Relaxed surfaces of CsSi2Ta8Te8 (P422)

Miller indices refer to the conventional cell with roughly a = 10.3 Å, c = 4.8 Å. A slab's termination, or an adsorbate's site, needn't be the most stable one. Unless it was free, the lattice is the bulk crystal's, which may come from another functional.

A (101) slab (3 Cs, 6 Si, 24 Ta and 24 Te atoms), relaxed in r2SCAN+rVV10 with the first 26 atoms held:
57
Lattice="10.3722 0 0 0 11.4369 0 0 0 30.3763" pbc="T T F"
Te 6.718 2.168 12.549
Te 1.525 7.884 12.56
Ta 9.505 1.647 12.796
Si 0 4.06 13.003
Ta 9.505 6.473 13.21
Te 1.525 0.237 13.446
Te 6.718 5.953 13.457
Ta 2.101 5.354 13.73
Ta 8.271 3.782 14.46
Te 3.654 3.187 14.742
Te 8.848 8.895 14.737
Ta 0.867 2.662 14.98
Si 0 5.076 15.188
Cs 5.186 10.794 15.188
Ta 0.867 7.489 15.396
Te 8.848 1.256 15.639
Te 3.654 6.964 15.634
Ta 8.271 6.37 15.916
Ta 2.101 4.797 16.646
Te 6.718 4.199 16.919
Te 1.525 9.914 16.93
Ta 9.505 3.678 17.167
Si 0 6.091 17.373
Ta 9.505 8.504 17.58
Te 1.525 2.268 17.816
Te 6.718 7.983 17.827
Te 1.459 5.495 7.935
Te 6.933 3.653 8.693
Ta 9.488 4.586 9.036
Ta 2.177 3.418 9.573
Te 3.436 0.985 9.832
Ta 8.228 1.848 10.287
Te 8.849 6.925 10.366
Si 0.011 2.954 10.639
Ta 0.893 0.679 10.818
Cs 5.193 8.439 10.843
Te 8.926 10.68 10.799
Ta 0.872 5.42 11.046
Te 3.739 4.909 11.303
Ta 8.314 4.34 11.553
Ta 2.072 2.787 12.29
Ta 2.099 7.41 18.093
Ta 8.275 5.805 18.839
Te 3.671 5.318 19.124
Te 8.797 10.889 19.091
Ta 0.888 4.695 19.341
Si 0.007 7.086 19.505
Ta 0.75 9.474 19.719
Cs 5.167 1.9 19.794
Te 8.881 3.307 20.065
Te 3.509 9.033 20.055
Ta 8.341 8.357 20.225
Ta 2.025 6.812 20.962
Te 6.852 6.262 21.316
Ta 9.613 5.734 21.469
Si 0 8.15 21.769
Te 1.561 4.307 22.131

A (321) slab (5 Cs, 10 Si, 40 Ta and 40 Te atoms), relaxed in r2SCAN+rVV10 with the first 65 atoms held:
95
Lattice="14.1584 0 0 4.3185 14.8235 0 0 0 33.6568" pbc="T T F"
Si 4.319 0.308 12.87
Te 7.818 2.519 12.901
Te 9.977 9.944 12.904
Ta 11.733 12.191 12.931
Ta 14.477 1.785 13.103
Te 11.697 2.753 13.13
Ta 6.278 14.134 13.106
Ta 8.822 12.61 13.341
Ta 2.493 4.092 13.634
Te 13.771 13.953 13.849
Ta 6.677 0.093 13.873
Ta 5.038 2.567 13.869
Te 11.623 6.535 13.854
Ta 13.742 4.509 14.043
Si 2.679 1.569 14.105
Te 15.491 6.761 14.075
Cs 4.838 8.981 14.105
Te 17.662 14.177 14.069
Si 1.039 2.83 15.34
Te 4.538 5.041 15.371
Te 6.697 12.466 15.374
Ta 8.453 14.713 15.401
Ta 12.838 1.832 15.576
Ta 11.197 4.307 15.573
Te 8.417 5.275 15.6
Te 10.577 12.684 15.587
Ta 1.223 0.308 15.811
Ta 13.372 6.614 16.104
Te 6.172 1.651 16.319
Ta 3.398 2.615 16.343
Ta 1.758 5.089 16.339
Te 8.343 9.057 16.324
Te 10.063 1.876 16.539
Ta 10.462 7.031 16.513
Te 12.211 9.283 16.545
Si 13.557 4.091 16.575
Cs 15.716 11.503 16.575
Te 13.257 0.165 17.844
Si 11.917 5.352 17.81
Te 15.417 7.563 17.841
Ta 0.854 2.412 17.871
Ta 9.558 4.354 18.046
Ta 7.917 6.829 18.043
Te 2.978 0.382 18.057
Te 5.137 7.797 18.07
Ta 12.102 2.83 18.281
Ta 10.092 9.136 18.574
Te 2.892 4.173 18.789
Ta 14.276 5.137 18.813
Ta 12.637 7.611 18.809
Te 5.063 11.579 18.794
Te 6.783 4.398 19.009
Si 10.277 6.613 19.045
Ta 7.182 9.553 18.983
Te 8.931 11.805 19.015
Cs 12.436 14.025 19.045
Te 9.977 2.687 20.314
Ta 11.733 4.934 20.341
Si 8.637 7.874 20.28
Te 12.137 10.085 20.311
Te 13.857 2.904 20.527
Ta 6.278 6.876 20.516
Ta 4.637 9.351 20.513
Ta 8.822 5.352 20.751
Ta 6.812 11.658 21.044
Te 10.199 11.744 8.069
Te 4.035 1.343 8.83
Te 8.099 1.172 9.058
Ta 10.313 14.203 9.184
Te 0.824 0.214 10.662
Ta 9.544 11.685 10.708
Ta 7.916 14.084 10.708
Cs 9.548 5.196 11.036
Ta 5.775 1.492 11.171
Te 14.914 4.016 11.38
Te 6.809 11.601 11.491
Ta 8.249 0.138 11.587
Ta 2.878 1.97 11.566
Te 4.639 4.212 11.554
Si 10.409 13.772 11.595
Te 13.756 6.71 21.259
Ta 10.976 7.676 21.292
Ta 9.336 10.172 21.265
Si 7.005 9.142 21.45
Te 3.543 6.971 21.458
Cs 4.248 2.297 21.565
Si 5.294 10.475 22.708
Te 8.818 12.648 22.727
Te 6.649 5.282 22.846
Ta 8.432 7.49 22.819
Te 10.561 5.44 22.997
Ta 5.559 7.969 23.124
Ta 7.679 10.217 23.621
Te 10.407 9.3 23.735
Te 7.221 8.076 25.366

A (210) slab (3 Cs, 6 Si, 24 Ta and 24 Te atoms), relaxed in r2SCAN+rVV10 with the first 34 atoms held:
57
Lattice="4.8187 0 0 0 23.193 0 0 0 33.5571" pbc="T T F"
Te 3.61 14.604 12.41
Te 3.61 9.007 12.829
Ta 3.615 20.269 13.632
Te 1.209 11.863 13.781
Ta 3.615 17.063 13.855
Te 1.209 6.279 14.192
Ta 1.204 18.719 14.407
Cs 0 2.319 14.459
Ta 1.204 9.113 14.511
Te 1.209 21.552 14.726
Ta 3.615 10.769 15.063
Te 1.209 15.968 15.138
Ta 3.615 7.562 15.287
Te 3.61 18.825 16.09
Te 3.61 13.227 16.508
Ta 1.204 11.544 16.614
Si 0 9.277 16.779
Si 2.409 9.277 16.779
Ta 1.204 7.01 16.943
Te 3.61 5.327 17.049
Te 3.61 22.923 17.467
Ta 3.615 10.992 18.27
Te 1.209 2.586 18.419
Ta 3.615 7.785 18.494
Te 1.209 20.195 18.831
Ta 1.204 9.442 19.046
Cs 0 16.235 19.098
Ta 1.204 23.029 19.15
Te 1.209 12.275 19.365
Ta 3.615 1.492 19.702
Te 1.209 6.691 19.776
Ta 3.615 21.478 19.925
Te 3.61 9.548 20.729
Te 3.61 3.95 21.147
Te 3.616 18.283 8.197
Te 1.205 21.146 9.155
Te 1.217 15.536 9.523
Ta 1.206 18.391 9.873
Cs 4.814 11.9 10.395
Ta 3.615 20.054 10.424
Ta 3.616 16.847 10.654
Te 3.609 22.536 11.874
Ta 1.205 20.822 11.98
Si 0 18.561 12.14
Si 2.41 18.561 12.14
Ta 1.205 16.3 12.294
Ta 1.203 2.275 21.256
Si 0 0 21.427
Si 2.408 0 21.426
Ta 1.204 20.92 21.574
Te 3.608 19.207 21.67
Ta 3.613 1.718 22.918
Ta 3.613 21.675 23.135
Ta 1.204 0.145 23.698
Te 1.203 2.972 24.009
Te 1.204 20.579 24.394
Te 3.613 0.254 25.354

A (211) slab (4 Cs, 8 Si, 32 Ta and 32 Te atoms), relaxed in r2SCAN+rVV10 with the first 45 atoms held:
76
Lattice="11.4369 0 0 -4.0605 13.5637 0 0 0 33.0758" pbc="T T F"
Te 4.473 2.19 12.511
Te 8.151 8.981 12.509
Si 3.316 11.264 12.853
Ta 3.037 8.718 13.093
Ta 5.729 10.468 13.254
Ta 0.903 10.734 13.57
Ta 4.714 13.201 13.807
Ta -0.113 13.469 14.124
Ta 6.64 1.655 14.285
Cs -1.387 5.89 14.524
Si 2.301 12.672 14.524
Te 1.523 1.397 14.874
Te 5.208 8.177 14.86
Te 6.22 4.431 15.17
Te -1.519 11.216 15.162
Ta 3.595 10.596 15.321
Ta 4.053 2.592 15.397
Te 9.169 1.968 15.551
Te 1.424 8.763 15.555
Te 2.443 5.006 15.853
Te 6.12 11.797 15.851
Si 5.346 0.516 16.195
Ta 1.007 11.534 16.435
Ta 3.699 13.284 16.595
Ta -1.127 13.55 16.912
Ta 6.745 2.453 17.148
Ta 1.918 2.721 17.466
Ta 4.609 4.471 17.627
Si 4.331 1.924 17.866
Cs 8.019 8.706 17.866
Te -0.507 4.213 18.216
Te 3.178 10.993 18.202
Te 0.512 0.468 18.503
Te 4.189 7.247 18.512
Ta 2.022 5.408 18.738
Ta 1.565 13.412 18.663
Te 7.139 4.784 18.893
Te -0.606 11.579 18.897
Te 8.151 1.049 19.193
Te 0.412 7.822 19.194
Si 3.316 3.332 19.537
Ta 3.037 0.786 19.776
Ta 5.729 2.536 19.937
Ta 0.903 2.803 20.253
Ta 4.714 5.269 20.49
Te 2.023 9.033 7.981
Te 6.394 11.974 8.359
Ta 3.98 10.732 8.845
Te 2.445 13.008 9.161
Cs 1.633 1.482 10.112
Ta 2.844 8.025 10.387
Ta 6.764 10.582 10.706
Ta 1.979 10.655 10.796
Si 4.463 9.745 11.044
Ta 4.629 12.383 10.983
Te -0.505 12.075 11.482
Te 3.809 5.849 11.721
Te 8.259 1.633 11.808
Te 0.483 8.366 11.805
Ta 2.029 13.327 12.05
Ta 5.578 7.889 12.18
Te 7.156 12.791 12.338
Ta -0.034 5.501 20.776
Ta 2.562 7.208 20.901
Si 2.331 4.705 21.156
Cs 5.584 12.165 21.393
Te 5.213 0.232 21.549
Te 9.991 3.339 21.841
Ta 3.601 2.672 22.024
Te 5.031 7.594 22.204
Te 1.411 0.883 22.3
Te 6.087 3.925 22.563
Si 1.274 6.193 22.86
Ta 1.058 3.663 23.052
Ta 3.66 5.333 23.197
Te 3.152 3.122 24.828

A (201) slab (3 Cs, 6 Si, 24 Ta and 24 Te atoms), relaxed in r2SCAN+rVV10 with the first 28 atoms held:
57
Lattice="10.3722 0 0 0 14.1584 0 0 0 30.343" pbc="T T F"
Ta 0.867 10.56 12.938
Ta 8.271 6.744 13.192
Te 1.525 3.06 13.321
Te 3.654 10.134 13.327
Si 0 8.2 13.485
Te 3.654 6.266 13.644
Te 1.525 13.34 13.649
Ta 8.271 9.655 13.778
Ta 0.867 5.84 14.032
Ta 9.505 12.199 14.702
Ta 2.101 8.385 14.958
Te 8.848 4.706 15.093
Te 6.718 11.78 15.098
Cs 5.186 2.761 15.25
Si 0 9.84 15.25
Te 8.848 0.815 15.407
Te 6.718 7.9 15.402
Ta 2.101 11.295 15.542
Ta 9.505 7.481 15.798
Ta 0.867 13.84 16.468
Ta 8.271 10.024 16.722
Te 1.525 6.34 16.852
Te 3.654 13.414 16.857
Si 0 11.48 17.015
Te 1.525 2.461 17.179
Te 3.654 9.546 17.174
Ta 8.271 12.935 17.308
Ta 0.867 9.12 17.563
Te 8.801 8.45 8.363
Cs 5.166 9.682 8.529
Ta 0.725 7.288 9.477
Te 3.48 6.711 9.757
Si 10.359 4.887 9.941
Te 1.526 10.033 10.051
Ta 8.346 6.434 10.288
Ta 9.49 8.936 11.171
Ta 2.004 5.131 11.51
Te 6.702 8.431 11.586
Te 6.848 4.592 11.815
Si 10.363 6.599 11.762
Te 8.83 11.739 11.862
Ta 2.098 8.014 11.985
Ta 9.599 4.269 12.297
Cs 5.12 13.38 12.263
Ta 9.528 1.23 18.021
Ta 2.053 11.673 18.469
Te 8.846 7.984 18.631
Ta 2.125 0.301 18.874
Te 6.65 11.165 18.919
Si 10.351 13.265 18.927
Te 6.942 1.162 18.983
Ta 9.504 10.783 19.279
Ta 8.186 13.136 20.089
Te 1.525 9.576 20.4
Ta 0.886 12.204 20.954
Te 3.394 13.28 20.993
Te 8.951 11.84 22.361

A (201) slab (5 Cs, 10 Si, 40 Ta and 40 Te atoms), relaxed in r2SCAN+rVV10 with the first 28 atoms held:
95
Lattice="10.3722 0 0 0 14.1584 0 0 0 37.4032" pbc="T T F"
Ta 0.867 13.84 16.468
Ta 8.271 10.024 16.722
Te 1.525 6.34 16.852
Te 3.654 13.414 16.857
Si 0 11.48 17.015
Te 1.525 2.461 17.179
Te 3.654 9.546 17.174
Ta 8.271 12.935 17.308
Ta 0.867 9.12 17.563
Ta 9.505 1.32 18.232
Ta 2.101 11.665 18.488
Te 6.718 0.901 18.628
Te 8.848 7.986 18.623
Cs 5.186 6.041 18.78
Si 0 13.12 18.78
Te 8.848 4.095 18.937
Te 6.718 11.18 18.932
Ta 2.101 0.416 19.072
Ta 9.505 10.761 19.328
Ta 0.867 2.961 19.998
Ta 8.271 13.304 20.252
Te 3.654 2.535 20.387
Te 1.525 9.62 20.382
Si 0 0.601 20.545
Te 1.525 5.741 20.709
Te 3.654 12.826 20.704
Ta 8.271 2.057 20.838
Ta 0.867 12.4 21.093
Te 8.616 8.372 8.416
Cs 5.106 10.008 8.949
Ta 0.602 7.274 9.46
Te 3.381 6.795 9.66
Si 10.334 4.846 9.944
Te 1.347 10.048 10.012
Ta 8.29 6.343 10.348
Ta 9.383 8.88 11.197
Ta 2.008 5.156 11.455
Te 6.628 8.28 11.697
Si 10.337 6.56 11.765
Te 6.911 4.433 11.905
Ta 2.025 8.05 11.931
Te 8.694 11.693 11.895
Ta 9.698 4.205 12.335
Cs 5.093 13.93 12.821
Ta 0.769 10.546 12.906
Te 3.587 10.19 13.248
Te 1.701 3.105 13.341
Ta 8.282 6.643 13.256
Te 3.679 6.355 13.489
Si 10.344 8.182 13.484
Te 1.436 13.337 13.598
Ta 8.231 9.595 13.799
Ta 0.924 5.851 14.03
Ta 9.461 12.176 14.712
Ta 2.09 8.402 14.915
Te 8.957 4.624 15.114
Si 10.354 9.828 15.248
Te 6.674 11.696 15.152
Te 8.817 0.804 15.377
Cs 5.188 3.309 15.471
Te 6.721 7.824 15.469
Ta 2.07 11.303 15.519
Ta 9.526 7.457 15.801
Ta 9.501 4.604 21.77
Ta 2.093 0.797 22.021
Te 6.697 4.18 22.134
Te 8.86 11.267 22.177
Si 10.364 2.249 22.311
Te 8.809 7.379 22.366
Te 6.719 0.307 22.459
Ta 2.085 3.705 22.614
Cs 5.048 9.865 22.817
Ta 9.505 14.054 22.862
Ta 0.845 6.218 23.524
Ta 8.268 2.446 23.786
Te 3.715 5.822 23.878
Te 1.523 12.924 23.924
Si 10.359 3.91 24.079
Te 3.646 1.953 24.229
Ta 8.287 5.329 24.338
Ta 0.852 1.554 24.628
Te 1.421 9.149 24.651
Ta 9.454 7.777 25.032
Ta 2.058 4.078 25.509
Te 8.837 0.398 25.692
Ta 2.157 6.832 25.93
Te 6.646 3.586 25.97
Si 10.353 5.69 25.975
Te 6.903 7.732 26.047
Ta 9.497 3.199 26.338
Ta 8.189 5.554 27.133
Te 1.518 1.997 27.457
Ta 0.883 4.629 28
Te 3.411 5.674 28.057
Te 8.947 4.268 29.412
